Relaxed structures: amorphous Si84B16 oxynitride with 52% N

A learned potential made each cell by melting and quenching, and DFT then relaxed it at 0 K.

A cell of the glass, with its volume free (B6N32O29Si34), relaxed in r2SCAN+rVV10:
101
Lattice="10.8433 0 0 0 10.8433 0 0 0 10.8433" pbc="T T T"
B 4.15 9.995 0.527
O 9.73 5.308 0.619
Si 10.634 8.501 0.934
N 1.386 1.296 1.311
Si 2.002 2.892 1.427
Si 7.821 0.794 1.453
O 9.079 8.387 1.516
N 0.8 7.174 1.591
O 5.485 4.185 1.751
Si 0.024 5.642 1.753
O 4.167 10.21 1.87
N 9.424 0.269 1.958
Si 0.29 0.327 2.135
O 7.405 2.246 2.091
N 0.859 4.071 2.074
N 0.696 9.497 2.14
O 7.163 10.305 2.179
B 1.48 8.27 2.357
O 3.241 2.933 2.479
Si 8.615 9.585 2.5
Si 6.656 3.549 2.732
Si 4.348 4.018 2.932
O 7.69 4.718 3.121
N 2.751 8.26 3.111
O 10.091 5.856 3.17
Si 3.56 9.807 3.295
N 3.449 5.379 3.477
Si 0.5 3.395 3.632
N 0.309 1.589 3.726
O 2.519 0.073 3.839
O 6.461 7.701 3.847
N 5.503 3.336 4.023
Si 8.93 5.164 4.047
Si 3.251 6.989 4.109
N 8.826 9.098 4.124
N 9.734 3.605 4.285
B 2.341 5.007 4.28
Si 9.523 1.957 4.408
O 4.771 9.723 4.366
N 1.765 3.787 4.698
O 1.752 6.256 4.724
Si 1.398 0.664 4.828
Si 7.797 7.882 4.788
Si 5.493 8.423 5.009
N 8.547 0.898 5.053
N 8.508 6.362 5.228
Si 9.36 10.29 5.27
N 4.269 7.327 5.422
N 0.27 10.363 5.375
B 2.55 3.016 5.678
Si 5.361 3.176 5.72
O 2.183 1.687 5.824
O 2.216 8.633 6.058
N 6.799 8.613 6.089
O 5.34 1.622 6.209
N 3.767 3.745 6.198
Si 1.059 6.366 6.34
N 10.777 7.637 6.404
O 6.684 3.825 6.476
Si 0.73 9.132 6.488
N 10.613 5.228 6.599
Si 9.457 6.546 6.678
O 9.018 9.627 6.712
Si 3.385 7.782 6.901
N 2.512 6.264 7.232
Si 7.494 9.548 7.335
O 1.707 3.747 7.559
Si 3.108 4.65 7.564
Si 5.686 1.283 7.759
O 10.2 2.686 7.836
Si 0.155 4.098 7.788
N 7.008 0.28 7.856
O 8.508 6.844 7.949
O 0.848 9.763 7.921
N 4.119 8.685 8.017
Si 6.717 4.069 8.142
O 6.117 5.605 8.102
O 4.44 0.545 8.47
O 6.064 2.655 8.621
O 7.777 9.181 8.938
N 3.839 4.456 9.04
Si 7.328 6.269 9.013
N 9.472 0.34 9.101
Si 4.137 9.895 9.113
Si 10.285 1.788 9.23
O 10.763 4.817 9.223
N 7.981 4.63 9.289
Si 0.079 10.228 9.265
Si 7.874 10.797 9.326
N 0.916 0.964 9.456
B 3.321 3.611 9.86
Si 9.459 4.393 10.13
N 6.711 7.162 10.255
N 10.83 8.968 10.265
O 9.719 2.79 10.419
B 5.953 8.199 10.418
N 5.124 9.304 10.521
N 3.148 10.523 10.468
Si 2.126 1.034 10.578
O 7.401 0.665 10.726
N 2.692 2.747 10.704

A cell of the glass, with its volume free (B6N30O28Si32), relaxed in r2SCAN+rVV10:
96
Lattice="10.457 0 0 0 10.457 0 0 0 10.457" pbc="T T T"
N 1.947 6.618 0.223
N 4.261 7.323 0.192
N 0.136 2.295 0.4
B 9.109 2.404 0.351
N 9.557 7.655 0.576
Si 9.388 5.889 0.839
Si 5.761 7.66 0.8
N 0.365 4.815 0.998
O 2.066 0.403 1.105
Si 6.717 10.205 1.15
Si 3.267 6.494 1.296
O 8.263 9.659 1.321
B 0.342 3.402 1.447
O 6.15 3.744 1.397
O 6.217 6.316 1.546
N 8.438 2.173 1.631
O 3.833 5.001 1.605
O 6.092 1.141 1.681
B 8.918 8.471 1.666
Si 5.405 5.019 2.038
N 5.819 8.966 1.957
Si 6.823 2.497 2.137
O 8.675 5.533 2.249
Si 1.507 0.03 2.597
O 10.335 0.244 2.589
O 3.622 7.372 2.597
Si 9.495 1.618 2.881
N 0.217 2.903 2.865
N 8.992 8.041 3.071
N 1.502 8.845 3.205
O 5.511 5.07 3.649
Si 9.014 6.333 3.61
N 2.189 1.125 3.729
Si 5.572 9.23 3.683
N 6.767 2.793 3.854
Si 2.872 8.018 3.862
Si 0.016 8.321 3.932
O 6.263 0.182 4.015
Si 1.292 2.629 4.188
N 0.15 6.577 4.194
N 3.917 9.356 4.347
N 8.745 1.146 4.434
O 1.856 4.131 4.518
Si 6.661 4.377 4.544
N 8.124 5.398 4.738
O 2.672 6.578 4.667
O 6.392 8.221 4.708
Si 7.069 1.358 4.767
Si 3.112 0.373 4.964
Si 1.365 5.637 4.967
O 4.026 1.669 5.324
N 10.339 9.355 5.341
Si 9.953 0.584 5.506
N 0.554 1.96 5.591
N 6.435 4.492 6.227
Si 6.328 8.048 6.328
O 2.097 8.186 6.258
N 6.472 1.368 6.383
Si 7.796 5.474 6.426
O 4.813 7.483 6.516
N 2.232 0.144 6.584
N 0.758 5.514 6.582
Si 4.863 2.023 6.662
Si 0.871 9.251 6.78
O 7.47 7.004 6.87
B 5.937 0.259 7.22
O 10.226 0.362 7.227
O 4.499 3.478 7.189
Si 3.412 7.81 7.19
Si 1.034 1.549 7.306
N 6.469 9.383 7.401
B 5.702 4.177 7.451
O 8.783 4.676 7.597
Si 0.026 4.483 7.742
N 4.678 0.747 7.782
O 0.415 2.96 7.915
Si 1.174 6.59 7.878
N 2.869 6.507 8.12
Si 3.156 0.091 8.153
N 0.476 8.18 8.169
N 3.362 8.912 8.57
N 6.227 4.414 8.702
N 1.928 1.092 8.843
O 8.616 9.102 8.82
N 0.504 5.49 9.036
Si 7.044 9.146 9.014
Si 7.735 4.267 9.212
Si 3.068 7.467 9.534
Si 9.957 8.669 9.582
O 8.415 2.862 9.708
O 6.67 7.857 9.923
O 6.525 10.356 9.983
O 0.116 10.055 10.146
O 8.365 5.399 10.151
Si 1.063 0.915 10.343
B 1.044 5.527 10.354

A cell of the glass, with its volume free (B7N31O28Si32), relaxed in r2SCAN+rVV10:
98
Lattice="10.2999 0 0 0 10.2999 0 0 0 10.2999" pbc="T T T"
O 7.425 5.498 0.128
O 4.386 9.828 0.109
O 2.37 1.012 0.241
N 0.282 2.992 0.211
O 10.067 7.144 0.354
O 5.224 7.53 0.396
O 4.738 2.212 0.525
B 6.46 8.328 0.686
Si 3.881 0.88 0.833
Si 1.098 0.235 0.985
Si 2.029 5.155 1.31
B 0.858 2.679 1.437
N 3.728 5.298 1.458
Si 7.377 5.183 1.739
Si 4.587 6.721 1.77
O 1.823 9.305 1.782
N 1.769 3.64 2.022
Si 9.881 6.826 1.975
O 6.608 8.645 1.978
N 0.536 1.377 2.069
N 6.823 3.604 2.167
Si 5.131 4.267 2.251
N 5.883 5.838 2.357
N 1.177 6.307 2.395
O 3.844 7.973 2.449
N 4.042 0.485 2.502
N 8.747 5.657 2.647
O 9.196 8.175 2.647
Si 3.075 9.367 2.848
N 4.325 3.14 3.195
Si 7.679 8.445 3.187
Si 2.649 3.456 3.496
Si 4.868 1.556 3.61
O 9.086 2.364 3.615
Si 7.535 2.89 3.578
Si 0.241 1.64 3.724
N 6.546 1.54 4.004
O 6.932 7.26 4.001
Si 1.318 5.942 4.116
O 7.693 9.697 4.137
N 1.784 2.253 4.244
N 2.644 4.915 4.412
O 0.087 4.96 4.537
Si 8.805 5.324 4.507
N 2.604 9.513 4.463
B 7.404 0.576 4.734
O 4.055 7.055 4.762
N 7.662 4.086 4.869
Si 5.685 6.806 4.921
O 0.399 0.565 4.969
O 4.047 1.326 5.007
Si 2.197 0.837 5.129
N 1.317 7.307 5.194
B 2.42 8.382 5.349
N 5.324 5.171 5.37
Si 3.68 5.568 5.576
N 8.808 6.51 5.814
O 8.072 0.857 5.893
Si 6.424 4.126 6.138
O 9.717 8.946 6.217
Si 10.223 7.428 6.295
N 6.122 7.64 6.339
O 5.555 2.776 6.454
N 3.148 8.437 6.634
O 5.252 10.255 6.558
Si 4.485 1.438 6.715
Si 9.161 0.03 6.826
N 2.599 1.251 6.794
Si 4.893 8.729 6.888
Si 7.471 6.7 6.96
N 3.036 5.708 7.223
N 7.045 5.102 7.468
Si 1.303 1.891 7.637
Si 2.45 7.294 7.661
N 10.176 1.06 7.792
N 0.71 7.178 7.852
N 1.356 3.451 8.227
O 8.067 7.393 8.278
N 8.345 9.824 8.275
O 4.608 1.583 8.371
Si 2.591 4.588 8.501
O 5.007 8.396 8.451
B 7.883 8.634 8.822
Si 7.6 4.541 9.036
O 3.968 4.027 9.091
N 9.175 3.978 9.126
Si 9.237 0.571 9.314
Si 5.019 2.801 9.321
O 6.486 3.381 9.279
B 0.365 3.929 9.382
N 2.596 7.702 9.408
Si 0.946 6.959 9.546
Si 4.086 8.424 9.732
N 1.517 5.294 9.853
B 9.206 2.759 10.059
O 7.327 8.671 10.082
N 8.402 1.655 10.186
O 0.095 9.979 10.151

A cell of the glass, with its volume free (B6N30O28Si32), relaxed in r2SCAN+rVV10:
96
Lattice="10.5344 0 0 0 10.5344 0 0 0 10.5344" pbc="T T T"
Si 10.231 9.155 0.02
Si 1.531 7.597 0.158
N 9.883 0.29 0.263
O 3.102 7.589 0.506
O 10.226 4.536 0.551
Si 5.733 4.336 0.736
N 7.502 4.263 0.822
O 8.338 6.754 0.948
N 3.062 2.205 1.118
O 5.012 5.736 1.056
B 3.827 8.545 1.104
N 0.349 8.213 1.341
O 3.445 9.873 1.268
B 7.324 3.031 1.584
B 1.99 2.791 1.737
Si 7.186 0.485 1.76
Si 9.934 1.163 1.811
N 8.206 1.817 1.825
N 0.497 2.39 1.913
Si 8.05 5.479 1.914
N 5.058 8.347 1.864
N 5.906 3.107 1.997
Si 0.152 4.075 2.037
O 7.745 9.582 2.156
N 5.665 0.745 2.307
N 1.862 4.21 2.313
Si 5.199 6.69 2.343
Si 4.64 9.943 2.419
N 9.318 4.73 2.92
N 6.75 6.099 2.887
B 5.549 2.101 2.973
Si 0.272 8.803 2.975
N 10.045 10.42 2.959
N 3.813 6.358 3.309
Si 2.796 4.914 3.524
N 1.835 8.667 3.633
Si 8.625 9.669 3.641
O 4.17 10.102 3.929
N 9.497 8.252 4.052
Si 2.653 7.235 4.262
O 3.612 3.791 4.382
N 5.669 2.245 4.455
N 1.75 5.841 4.514
Si 9.035 4.443 4.626
Si 6.795 6.191 4.563
Si 2.817 9.624 4.657
O 6.351 7.764 4.797
N 7.468 10.318 4.798
N 8.319 2.809 5.006
Si 7.11 1.533 5.17
O 5.805 5.05 5.152
N 8.318 5.896 5.21
Si 4.948 3.67 5.305
O 2.369 0.438 5.365
N 3.279 8.225 5.541
O 10.437 1.246 5.552
N 10.429 4.107 5.616
Si 9.359 7.308 5.581
Si 6.934 8.909 5.835
Si 9.696 2.612 6.041
Si 0.964 5.52 6.004
Si 1.233 0.926 6.385
N 0.158 6.89 6.415
O 8.295 8.275 6.456
O 6.851 1.243 6.763
Si 4.021 8.136 7.007
O 1.665 2.307 7.065
N 4.57 3.84 7.054
N 2.327 4.995 7.066
N 5.754 8.628 7.141
B 3.76 5.129 7.218
O 1.001 10.283 7.443
N 4.467 6.447 7.51
O 9.191 2.259 7.552
Si 5.946 7.147 7.947
Si 7.689 1.86 8.034
Si 1.799 3.629 7.977
O 3.27 8.995 8.135
O 6.872 3.204 8.339
Si 5.259 3.214 8.534
O 0.351 4.106 8.537
Si 1.972 9.833 8.663
O 9.311 6.034 9.133
O 4.691 1.829 9.213
O 6.898 6.885 9.161
O 2.65 3.274 9.268
O 2.437 0.622 9.425
N 7.734 0.842 9.368
N 1.053 8.811 9.601
Si 0.045 5.193 9.671
O 5.136 4.245 9.775
O 8.87 8.585 9.838
Si 8.365 7.055 9.908
B 8.849 0.627 9.975
Si 3.221 1.92 10.037
O 1.298 6.155 10.024

A cell of the glass, with its volume free (B6N30O28Si32), relaxed in r2SCAN+rVV10:
96
Lattice="10.4457 0 0 0 10.4457 0 0 0 10.4457" pbc="T T T"
Si 0.111 7.663 0.077
O 9.899 5.929 0.231
B 6.15 1.47 0.33
Si 8.206 5.545 0.318
N 5.884 2.883 0.527
O 4.161 6.675 0.685
N 1.663 7.595 0.769
O 9.676 8.756 0.948
N 5.792 0.427 1.205
N 0.648 0.798 1.23
N 3.944 4.16 1.219
Si 9.586 10.392 1.215
O 7.181 8.869 1.414
B 4.967 3.206 1.541
O 7.747 5.251 1.821
Si 4.129 5.65 2.012
B 6.95 10.191 2.027
N 8.298 0.59 2.135
Si 1.736 7.318 2.521
Si 5.041 0.755 2.714
Si 0.841 1.631 2.735
N 4.906 2.482 2.749
O 2.813 6.119 2.835
O 9.958 2.536 2.952
O 2.016 2.726 2.957
N 0.238 6.837 3.029
O 2.425 8.61 3.246
Si 7.117 5.064 3.276
N 5.324 5.429 3.268
Si 8.499 1.958 3.353
N 6.264 10.222 3.401
N 3.504 0.67 3.525
Si 3.468 2.444 3.644
N 7.58 3.432 3.822
Si 9.403 7.324 3.813
N 0.879 0.319 3.891
Si 2.409 9.958 4.129
N 8.035 6.4 4.154
O 9.343 8.798 4.483
N 8.76 1.05 4.814
Si 9.988 10.285 4.827
Si 4.646 5.052 4.915
O 5.961 7.925 4.868
Si 6.11 9.576 4.917
N 3.695 3.573 4.967
Si 7.472 3.762 5.53
Si 6.964 6.745 5.452
O 4.92 0.062 5.567
N 6.312 5.097 5.566
O 2.675 9.522 5.721
N 1.557 4.534 5.944
B 2.644 3.542 6.015
B 2.134 5.852 6.038
N 3.593 6.114 6.001
O 8.934 4.311 6.082
Si 7.824 1.003 6.241
O 6.951 2.386 6.235
N 7.158 9.888 6.272
O 0.162 10.234 6.335
O 1.258 6.893 6.46
O 0.185 2.5 6.678
Si 0.006 4.1 6.689
Si 3.968 9.857 6.683
O 7.486 7.365 6.87
O 2.753 2.635 7.033
N 4.926 8.546 7.33
Si 10.433 1.034 7.358
Si 4.183 7.003 7.454
Si 6.715 8.719 7.453
N 8.771 1.008 7.669
Si 0.43 6.748 7.841
O 3.626 0.392 7.927
O 5.447 6.118 7.935
N 0.029 5.118 8.121
Si 2.655 1.625 8.313
O 6.385 3.981 8.321
B 5.351 4.851 8.386
N 1.09 1 8.658
O 3.06 7.15 8.664
O 4.163 4.462 8.884
N 0.115 7.916 8.89
Si 8.048 0.391 9.029
N 7.313 9.269 9.005
N 6.948 1.497 9.553
Si 6.898 3.203 9.645
O 3.03 2.384 9.716
Si 0.406 4.681 9.797
O 8.175 4.098 10.045
N 7.362 6.728 10.038
O 9.372 0.449 10.052
Si 0.406 1.576 10.141
Si 3.255 3.962 10.125
N 2.021 5.148 10.105
N 0.162 3.151 10.219
Si 2.77 6.718 10.235
Si 7.255 8.27 10.392

A cell of the glass, with its volume free (B6N30O28Si32), relaxed in r2SCAN+rVV10:
96
Lattice="10.287 0 0 0 10.287 0 0 0 10.287" pbc="T T T"
O 0.491 1.191 0.121
N 2.923 2.604 0.196
Si 9.475 4.603 0.155
Si 4.291 9.423 0.29
O 9.161 9.561 0.294
N 1.059 4.646 0.361
N 4.648 7.772 0.383
Si 2.005 1.214 0.658
N 7.381 7.661 0.658
Si 9.321 1.516 0.848
Si 4.452 2.743 0.94
Si 7.068 6.012 0.88
Si 1.589 6.069 1.05
O 5.371 1.425 1.188
N 9.41 3.191 1.201
O 8.535 5.491 1.235
O 3.145 5.804 1.43
Si 8.263 8.824 1.475
Si 4.463 6.691 1.724
O 5.835 5.817 1.938
O 7.091 9.907 1.903
O 4.233 9.795 1.961
O 1.974 1.058 2.301
O 0.67 6.472 2.31
Si 5.717 0.305 2.444
N 4.21 3.37 2.535
N 9.016 1.215 2.557
Si 8.683 2.962 2.7
N 9.352 8.68 2.842
N 1.95 8.76 3.017
B 3.003 3.663 3.148
N 7.095 3.441 3.216
O 4.142 7.333 3.187
Si 0.568 7.771 3.252
Si 3.753 8.889 3.438
Si 1.834 0.052 3.607
Si 5.516 2.967 3.61
O 5.616 1.336 3.685
N 1.883 3.891 3.735
O 5.551 9.252 3.678
Si 9.078 10.202 3.652
N 9.32 3.689 4.13
N 0.324 0.212 4.52
N 3.258 10.184 4.595
O 7.859 10.02 4.734
Si 0.598 3.789 4.753
Si 7.719 3.835 4.809
O 0.53 7.161 4.779
Si 6.469 9.204 5.038
N 5.083 3.534 5.117
B 0.492 1.202 5.402
N 7.042 5.307 5.408
N 6.602 7.612 5.599
B 7.595 6.563 5.766
N 0.798 2.363 5.905
O 7.336 2.624 5.89
Si 5.315 4.967 5.937
O 3.877 5.784 6.122
Si 3.931 0.219 6.218
N 0.365 4.742 6.17
Si 0.223 6.454 6.215
N 5.379 9.575 6.324
N 8.82 6.903 6.539
Si 5.809 2.683 6.622
O 4.55 1.654 6.682
Si 5.71 8.046 7.029
Si 0.347 3.384 7.237
N 2.745 10.147 7.373
N 5.645 4.215 7.49
N 1.459 6.804 7.481
Si 3.163 6.296 7.562
O 9.292 2.698 7.825
O 4.333 7.489 7.787
B 8.389 7.566 7.759
O 6.661 1.907 8.147
N 6.943 7.72 8.161
O 1.486 3.311 8.342
O 8.139 9.99 8.412
N 9.488 8.098 8.61
B 2.741 10.199 8.653
Si 8.032 2.709 8.853
N 3.435 5.124 8.881
Si 0.459 6.976 8.922
Si 5.144 4.718 9.026
O 9.813 5.648 9.1
Si 6.94 0.537 9.164
B 9.001 9.266 9.21
O 8.067 4.15 9.486
Si 2.236 3.979 9.613
N 5.724 9.719 9.629
O 6.141 5.889 9.73
Si 6.185 7.942 9.732
N 2.839 10.191 10.048
N 7.964 1.538 10.092
O 5.325 3.612 10.196
O 1.394 7.29 10.224
